Relaxed structures from a DFT study of interstitial H in InGaZnO4 (P2/m); Ga and Zn ordered in rows

They can include metastable forms, forms that only their symmetry keeps from distorting, and reference structures, such as a clean host or a free molecule. Many lattices were held, and may come from another functional. Learned potentials proposed many of the starting structures, and made any amorphous part.

A supercell with the defect (12 Ga, 1 H, 12 In, 48 O and 12 Zn atoms, charge +1), relaxed in r2SCAN:
85
Lattice="1.6403 4.7527 -8.5799 1.5974 -6.6892 -8.6074 -9.9304 5.6838 -0.0275" pbc="T T T"
O -0.139 -0.086 -16.95
O -4.993 2.82 -16.863
O -1.767 0.898 -15.028
O -6.625 3.798 -14.938
Zn -0.059 -0.01 -14.67
Ga -5.012 2.809 -14.727
O -3.356 -0.045 -12.775
O -5.015 2.806 -12.79
O -6.692 5.686 -12.791
O 1.649 -2.899 -12.699
O -0.005 0.032 -12.689
O -1.65 2.849 -12.645
In -0.058 -1.939 -11.873
In -5.019 0.906 -11.669
In -6.664 3.76 -11.678
In -3.353 3.773 -11.66
In -1.697 0.919 -11.644
In 1.618 0.916 -11.553
O -0.085 -3.807 -10.655
O -5.029 4.712 -10.65
O -1.672 -1.025 -10.649
O -3.374 1.858 -10.641
O -6.655 7.555 -10.606
O -5.006 -0.983 -10.514
O 1.607 -1.001 -10.525
O -6.672 1.857 -10.541
O -0.047 1.87 -10.474
O -1.702 4.745 -10.487
H -0.119 -1.935 -9.562
Zn -0.053 -3.976 -8.653
Zn -3.367 1.879 -8.665
Zn -4.989 4.733 -8.675
O -0.012 -1.904 -8.598
Ga -5.041 -0.99 -8.569
Zn -1.836 -0.907 -8.641
Ga -6.667 1.859 -8.598
Ga -8.252 4.738 -8.595
Ga -1.704 4.719 -8.552
Zn 1.641 4.741 -8.592
Zn -6.626 7.579 -8.628
Ga -3.349 7.588 -8.567
Ga -0.043 1.871 -8.536
O -3.432 -1.973 -8.384
O -5.061 0.891 -8.377
O -6.687 3.742 -8.384
O -8.342 6.595 -8.392
O -8.265 0.924 -8.287
O -1.666 0.97 -8.254
O -0.083 3.762 -8.341
O -4.936 6.65 -8.26
O -3.306 3.802 -8.246
O -8.436 4.641 -6.533
O 0.015 -3.729 -6.402
O -5.042 -1.012 -6.439
O -1.585 -0.978 -6.386
O -0.052 1.842 -6.426
O -6.696 1.857 -6.442
O -1.718 4.724 -6.381
O -3.279 1.894 -6.316
O -4.955 4.762 -6.322
O -6.587 7.603 -6.32
Ga -8.299 0.934 -6.145
Zn -4.997 0.927 -6.053
Ga -1.664 0.93 -6.106
Ga -3.339 3.783 -6.149
Zn 0.006 3.79 -6.073
Ga -4.961 6.643 -6.114
Zn -3.343 -1.932 -6.037
Zn -6.663 3.785 -6.048
Zn -8.288 6.601 -6.045
Ga -0.038 -1.923 -5.912
O -1.664 0.912 -4.168
O -3.349 3.777 -4.205
O -0.023 -1.915 -4.065
O -4.963 0.941 -4.074
O -6.638 3.812 -4.07
O -8.263 6.614 -4.072
In -6.64 1.88 -3.078
In -3.323 1.889 -3.053
In -1.689 -0.959 -2.97
In -0.002 1.898 -3.034
In -8.271 4.739 -2.979
In -4.968 4.744 -3.045
O -0.036 0.001 -1.989
O -4.971 2.843 -1.928

A supercell with the defect (12 Ga, 1 H, 12 In, 48 O and 12 Zn atoms, charge +1), relaxed in HSE06:
85
Lattice="1.6403 4.7527 -8.5799 1.5974 -6.6892 -8.6074 -9.9304 5.6838 -0.0275" pbc="T T T"
O -0.144 -0.091 -16.957
O -4.989 2.823 -16.868
O -1.773 0.894 -15.023
O -6.618 3.802 -14.931
Zn -0.06 -0.01 -14.664
Ga -5.01 2.811 -14.716
O -3.357 -0.047 -12.766
O -5.018 2.805 -12.781
O -6.691 5.684 -12.784
O 1.646 -2.896 -12.686
O -0.008 0.029 -12.676
O -1.652 2.848 -12.632
In -0.06 -1.94 -11.871
In -5.019 0.905 -11.667
In -6.665 3.76 -11.675
In -3.354 3.773 -11.659
In -1.697 0.918 -11.64
In 1.617 0.916 -11.557
O -0.085 -3.808 -10.666
O -1.673 -1.027 -10.656
O -3.374 1.857 -10.652
O -5.029 4.71 -10.66
O -6.658 7.556 -10.619
O -5.008 -0.985 -10.522
O 1.61 -0.996 -10.529
O -6.672 1.856 -10.548
O -0.044 1.872 -10.483
O -1.698 4.746 -10.495
H -0.115 -1.925 -9.562
Zn -0.053 -3.975 -8.66
Zn -3.369 1.88 -8.671
Zn -4.988 4.733 -8.679
O -0.004 -1.9 -8.603
Ga -5.046 -0.994 -8.578
Zn -1.837 -0.91 -8.642
Ga -6.672 1.853 -8.607
Ga -8.248 4.74 -8.601
Ga -1.705 4.718 -8.562
Zn -6.626 7.581 -8.635
Ga -3.352 7.585 -8.575
Ga -0.048 1.869 -8.547
O -3.441 -1.977 -8.392
O -5.071 0.884 -8.386
O 1.581 0.908 -8.37
O -6.694 3.734 -8.392
O -8.264 0.926 -8.293
O -1.662 0.971 -8.263
O -3.299 3.806 -8.251
O -0.09 3.757 -8.348
O -4.933 6.653 -8.268
O -8.435 4.641 -6.53
O 0.022 -3.726 -6.392
O -5.048 -1.015 -6.432
O -1.581 -0.972 -6.377
O -0.059 1.841 -6.424
O -6.701 1.851 -6.436
O -1.721 4.722 -6.375
O -3.273 1.9 -6.311
O -4.946 4.768 -6.315
O -6.578 7.609 -6.31
Ga -8.295 0.934 -6.135
Ga -1.663 0.935 -6.1
Ga -3.334 3.786 -6.144
Zn 0.005 3.791 -6.067
Ga -4.959 6.645 -6.104
Zn -3.346 -1.935 -6.029
Zn -4.998 0.926 -6.045
Zn -6.659 3.78 -6.04
Zn -8.291 6.605 -6.039
Ga -0.033 -1.919 -5.909
O -1.667 0.915 -4.164
O -3.348 3.778 -4.199
O -0.024 -1.914 -4.066
O -4.964 0.942 -4.06
O -6.636 3.809 -4.058
O -8.264 6.616 -4.061
In -6.64 1.879 -3.073
In -3.324 1.889 -3.054
In -1.689 -0.959 -2.975
In -0.002 1.899 -3.035
In -8.271 4.739 -2.982
In -4.968 4.743 -3.045
O -0.037 0 -2.004
O -4.968 2.843 -1.933
Zn 0.002 -0.012 -0.021

A supercell with the defect (12 Ga, 1 H, 12 In, 48 O and 12 Zn atoms, charge +1), relaxed in PBEsol:
85
Lattice="1.6403 4.7527 -8.5799 1.5974 -6.6892 -8.6074 -9.9304 5.6838 -0.0275" pbc="T T T"
O -0.129 -0.082 -16.948
O -4.998 2.818 -16.861
O -1.765 0.895 -15.029
O -6.627 3.798 -14.941
Zn -0.056 -0.008 -14.672
Ga -5.013 2.808 -14.724
O -3.35 -0.05 -12.768
O -5.013 2.804 -12.787
O -6.689 5.684 -12.79
O 1.656 -2.903 -12.705
O -0.005 0.027 -12.691
O -1.649 2.843 -12.643
In -0.051 -1.946 -11.875
In -5.017 0.903 -11.667
In -6.661 3.758 -11.677
In -3.351 3.77 -11.658
In -1.693 0.913 -11.637
In 1.62 0.913 -11.556
O -0.081 -3.814 -10.665
O -1.66 -1.032 -10.632
O -3.371 1.854 -10.638
O -5.026 4.709 -10.647
O -6.654 7.554 -10.604
O -5.005 -0.985 -10.515
O 1.609 -1.002 -10.529
O -6.671 1.854 -10.543
O -0.044 1.866 -10.475
O -1.701 4.744 -10.488
H -0.173 -1.851 -9.584
Zn -0.05 -3.954 -8.67
Zn -3.37 1.883 -8.665
Zn -4.988 4.734 -8.674
O -0.019 -1.895 -8.609
Ga -5.046 -0.992 -8.57
Zn -1.851 -0.903 -8.615
Ga -6.67 1.858 -8.599
Ga -8.253 4.735 -8.598
Ga -1.7 4.722 -8.553
Zn -6.625 7.579 -8.629
Ga -3.347 7.584 -8.568
Ga -0.041 1.869 -8.538
O -3.438 -1.976 -8.381
O -5.061 0.891 -8.374
O -6.685 3.742 -8.381
O -8.337 6.593 -8.386
O -8.272 0.927 -8.286
O -0.078 3.761 -8.34
O -4.938 6.649 -8.259
O -1.67 0.974 -8.25
O -3.305 3.804 -8.247
O -8.435 4.639 -6.531
O 0.011 -3.725 -6.407
O -5.042 -1.012 -6.439
O -1.594 -0.979 -6.387
O -0.05 1.843 -6.427
O -6.695 1.857 -6.444
O -1.714 4.726 -6.384
O -3.284 1.895 -6.317
O -4.958 4.76 -6.325
O -6.587 7.601 -6.318
Ga -8.301 0.936 -6.145
Zn -5 0.926 -6.053
Ga -1.666 0.934 -6.104
Ga -3.337 3.785 -6.149
Zn 0.006 3.791 -6.076
Ga -4.96 6.641 -6.11
Zn -3.349 -1.938 -6.031
Zn -6.664 3.782 -6.045
Zn -8.289 6.598 -6.046
Ga -0.04 -1.92 -5.91
O -1.663 0.909 -4.169
O -3.347 3.779 -4.204
O -0.023 -1.915 -4.063
O -4.963 0.938 -4.076
O -6.633 3.809 -4.071
O -8.26 6.611 -4.075
In -6.638 1.877 -3.076
In -3.321 1.886 -3.057
In -1.687 -0.962 -2.969
In 0.001 1.893 -3.039
In -8.268 4.736 -2.981
In -4.963 4.741 -3.04
O -0.032 -0.001 -1.988
O -4.968 2.839 -1.929
Zn 0 -0.007 -0.014

A supercell with the defect (12 Ga, 1 H, 12 In, 48 O and 12 Zn atoms, charge +1), relaxed in RPBE:
85
Lattice="1.6403 4.7527 -8.5799 1.5974 -6.6892 -8.6074 -9.9304 5.6838 -0.0275" pbc="T T T"
O -0.137 -0.086 -16.951
O -4.996 2.817 -16.867
O -1.765 0.899 -15.023
O -6.628 3.799 -14.934
Zn -0.054 -0.007 -14.675
Ga -5.013 2.808 -14.723
O -3.353 -0.046 -12.772
O -5.013 2.806 -12.788
O -6.693 5.688 -12.789
O 1.657 -2.903 -12.706
O 0 0.041 -12.696
O -1.647 2.849 -12.648
In -0.055 -1.937 -11.887
In -5.019 0.905 -11.669
In -6.662 3.76 -11.678
In -3.352 3.773 -11.661
In -1.696 0.918 -11.643
In 1.619 0.915 -11.547
O -0.083 -3.801 -10.655
O -1.665 -1.028 -10.645
O -3.373 1.857 -10.638
O -5.028 4.713 -10.648
O -6.652 7.553 -10.599
O -5.004 -0.98 -10.512
O 1.6 -1.01 -10.531
O -6.671 1.857 -10.542
O -0.049 1.869 -10.475
O -1.705 4.746 -10.487
H -0.127 -1.93 -9.578
Zn -0.051 -3.975 -8.657
Zn -3.368 1.879 -8.665
Zn -4.989 4.735 -8.676
O -0.021 -1.907 -8.607
Ga -5.043 -0.99 -8.568
Zn -1.837 -0.907 -8.638
Ga -6.667 1.86 -8.601
Ga -8.255 4.735 -8.602
Ga -1.705 4.718 -8.553
Zn 1.64 4.741 -8.587
Zn -6.627 7.578 -8.623
Ga -3.35 7.587 -8.571
Ga -0.042 1.869 -8.54
O -3.432 -1.974 -8.385
O -5.059 0.893 -8.373
O -6.685 3.744 -8.386
O -8.339 6.594 -8.397
O -8.264 0.924 -8.29
O -1.667 0.973 -8.257
O -3.308 3.801 -8.251
O -0.081 3.762 -8.343
O -4.938 6.649 -8.261
O -8.439 4.639 -6.534
O 0.013 -3.728 -6.41
O -5.041 -1.012 -6.432
O -1.589 -0.98 -6.392
O -0.047 1.84 -6.42
O -6.695 1.862 -6.434
O -1.716 4.725 -6.369
O -3.281 1.892 -6.315
O -4.96 4.76 -6.323
O -6.592 7.599 -6.315
Ga -8.299 0.937 -6.141
Zn -4.998 0.928 -6.055
Ga -1.664 0.931 -6.102
Ga -3.341 3.783 -6.147
Zn 0.007 3.788 -6.077
Ga -4.959 6.642 -6.11
Zn -3.34 -1.931 -6.037
Zn -6.669 3.791 -6.046
Zn -8.287 6.592 -6.042
Ga -0.041 -1.923 -5.908
O -1.662 0.91 -4.166
O -3.354 3.775 -4.204
O -0.02 -1.913 -4.061
O -4.961 0.941 -4.079
O -6.639 3.817 -4.073
O -8.264 6.611 -4.073
In -6.639 1.881 -3.084
In -3.321 1.889 -3.052
In -1.688 -0.959 -2.967
In -0.002 1.898 -3.033
In -8.271 4.739 -2.972
In -4.967 4.744 -3.041
O -0.037 0.003 -1.981
O -4.972 2.84 -1.929
